Relaxed surfaces of LiBC (P63/mmc)

Miller indices refer to the conventional cell with roughly a = 2.7 Å, c = 7.0 Å. A slab's termination, or an adsorbate's site, needn't be the most stable one. Unless it was free, the lattice is the bulk crystal's, which may come from another functional.

A (11-20) slab (16 B, 16 C and 16 Li atoms), relaxed in r2SCAN:
48
Lattice="4.7318 0 0 0 6.9941 0 0 0 24.9876" pbc="T T F"
Li 0.209 3.738 6.882
Li 1.11 0.215 7.02
C 1.634 5.197 7.052
B 2.956 5.337 7.494
C 0.734 1.888 8.269
Li 2.297 3.385 8.316
B 0.874 5.242 8.438
C 4.036 5.228 8.478
B 4.133 1.771 8.694
B 1.522 1.732 9.667
C 3.081 1.743 9.71
Li 0.027 6.865 9.736
Li 0.044 3.585 9.784
C 1.622 5.183 9.829
B 3.185 5.204 9.832
C 0.753 1.694 11.054
B 3.917 1.715 11.084
Li 2.38 3.473 11.137
Li 2.363 6.951 11.06
B 0.829 5.195 11.189
C 3.983 5.201 11.194
B 1.544 1.7 12.427
C 3.116 1.704 12.431
Li 0.004 3.457 12.512
Li 4.727 6.954 12.476
C 1.616 5.201 12.557
B 3.188 5.197 12.56
C 0.748 1.704 13.793
B 3.903 1.698 13.799
Li 2.369 3.454 13.928
B 0.815 5.213 13.904
C 3.979 5.191 13.934
Li 2.352 6.97 13.85
Li 4.688 0.087 15.204
B 1.547 1.707 15.156
C 3.11 1.686 15.159
Li 4.705 3.368 15.252
C 1.651 5.24 15.278
B 3.21 5.229 15.32
B 0.599 5.268 16.293
C 0.696 1.731 16.51
B 3.858 1.745 16.55
C 3.998 5.385 16.719
Li 2.435 6.882 16.672
B 1.776 1.84 17.493
C 3.097 1.7 17.935
Li 3.622 3.712 17.968
Li 4.523 0.241 18.106

A (11-20) slab (16 B, 16 C and 16 Li atoms), relaxed in r2SCAN:
48
Lattice="4.7318 0 0 0 6.9941 0 0 0 23.6216" pbc="T T F"
Li 0 0 6.648
Li 0 3.497 6.648
C 3.256 1.749 6.982
C 1.476 5.246 6.982
B 1.903 1.749 7.327
B 2.829 5.246 7.327
B 4.006 1.749 8.35
B 0.726 5.246 8.35
Li 2.366 0 8.431
C 0.849 1.749 8.378
Li 2.366 3.497 8.431
C 3.883 5.246 8.378
Li 0 0 9.725
Li 0 3.497 9.725
B 1.653 1.749 9.772
C 3.221 1.749 9.754
C 1.51 5.246 9.754
B 3.079 5.246 9.772
Li 2.366 0 11.136
C 0.843 1.749 11.126
B 4.001 1.749 11.123
Li 2.366 3.497 11.136
B 0.731 5.246 11.123
C 3.888 5.246 11.126
Li 0 0 12.485
B 1.635 1.749 12.498
C 3.209 1.749 12.496
Li 0 3.497 12.485
C 1.522 5.246 12.496
B 3.097 5.246 12.498
B 4.019 1.749 13.849
B 0.713 5.246 13.849
Li 2.366 0 13.896
C 0.856 1.749 13.868
Li 2.366 3.497 13.896
C 3.876 5.246 13.868
Li 0 0 15.191
C 3.215 1.749 15.243
Li 0 3.497 15.191
C 1.517 5.246 15.243
B 1.64 1.749 15.272
B 3.092 5.246 15.272
B 4.268 1.749 16.295
B 0.463 5.246 16.295
C 0.89 1.749 16.64
C 3.842 5.246 16.64
Li 2.366 0 16.974
Li 2.366 3.497 16.974

A (11-20) slab (24 B, 24 C and 24 Li atoms), relaxed in r2SCAN with the first 30 atoms held:
72
Lattice="4.7318 0 0 0 6.9941 0 0 0 30.4514" pbc="T T F"
Li 0 0 12.494
B 1.577 1.749 12.494
C 3.155 1.749 12.494
Li 0 3.497 12.494
C 1.577 5.246 12.494
B 3.155 5.246 12.494
Li 2.366 0 13.86
C 0.789 1.749 13.86
B 3.943 1.749 13.86
Li 2.366 3.497 13.86
B 0.789 5.246 13.86
C 3.943 5.246 13.86
Li 0 0 15.226
B 1.577 1.749 15.226
C 3.155 1.749 15.226
Li 0 3.497 15.226
C 1.577 5.246 15.226
B 3.155 5.246 15.226
Li 2.366 0 16.592
C 0.789 1.749 16.592
B 3.943 1.749 16.592
Li 2.366 3.497 16.592
B 0.789 5.246 16.592
C 3.943 5.246 16.592
Li 0 0 17.958
B 1.577 1.749 17.958
C 3.155 1.749 17.958
Li 0 3.497 17.958
C 1.577 5.246 17.958
B 3.155 5.246 17.958
Li 0.189 3.745 6.858
Li 1.116 0.249 7.02
C 1.606 5.211 7
B 2.93 5.35 7.435
C 0.75 1.9 8.314
Li 2.287 3.418 8.319
B 0.845 5.267 8.383
C 4.008 5.25 8.422
B 4.148 1.8 8.739
B 1.541 1.768 9.717
Li 0.019 6.887 9.712
C 3.101 1.78 9.76
Li 0.029 3.63 9.766
C 1.593 5.222 9.774
B 3.155 5.242 9.774
C 0.78 1.74 11.109
B 3.943 1.756 11.135
Li 2.368 3.519 11.122
B 0.799 5.24 11.133
C 3.952 5.246 11.133
Li 2.358 6.98 11.059
Li 2.364 0.022 19.33
C 0.779 1.749 19.318
B 3.933 1.743 19.319
C 3.952 5.237 19.343
B 0.788 5.253 19.316
Li 2.373 3.483 19.393
Li 4.703 0.133 20.686
B 1.577 1.745 20.677
C 3.139 1.725 20.678
Li 4.713 3.39 20.739
C 1.63 5.277 20.691
B 3.191 5.265 20.734
B 0.584 5.297 21.713
C 0.724 1.753 22.03
B 3.887 1.77 22.068
C 3.982 5.397 22.138
Li 2.445 6.915 22.133
B 1.802 1.853 23.017
Li 3.616 3.746 23.432
C 3.126 1.714 23.452
Li 4.542 0.248 23.593
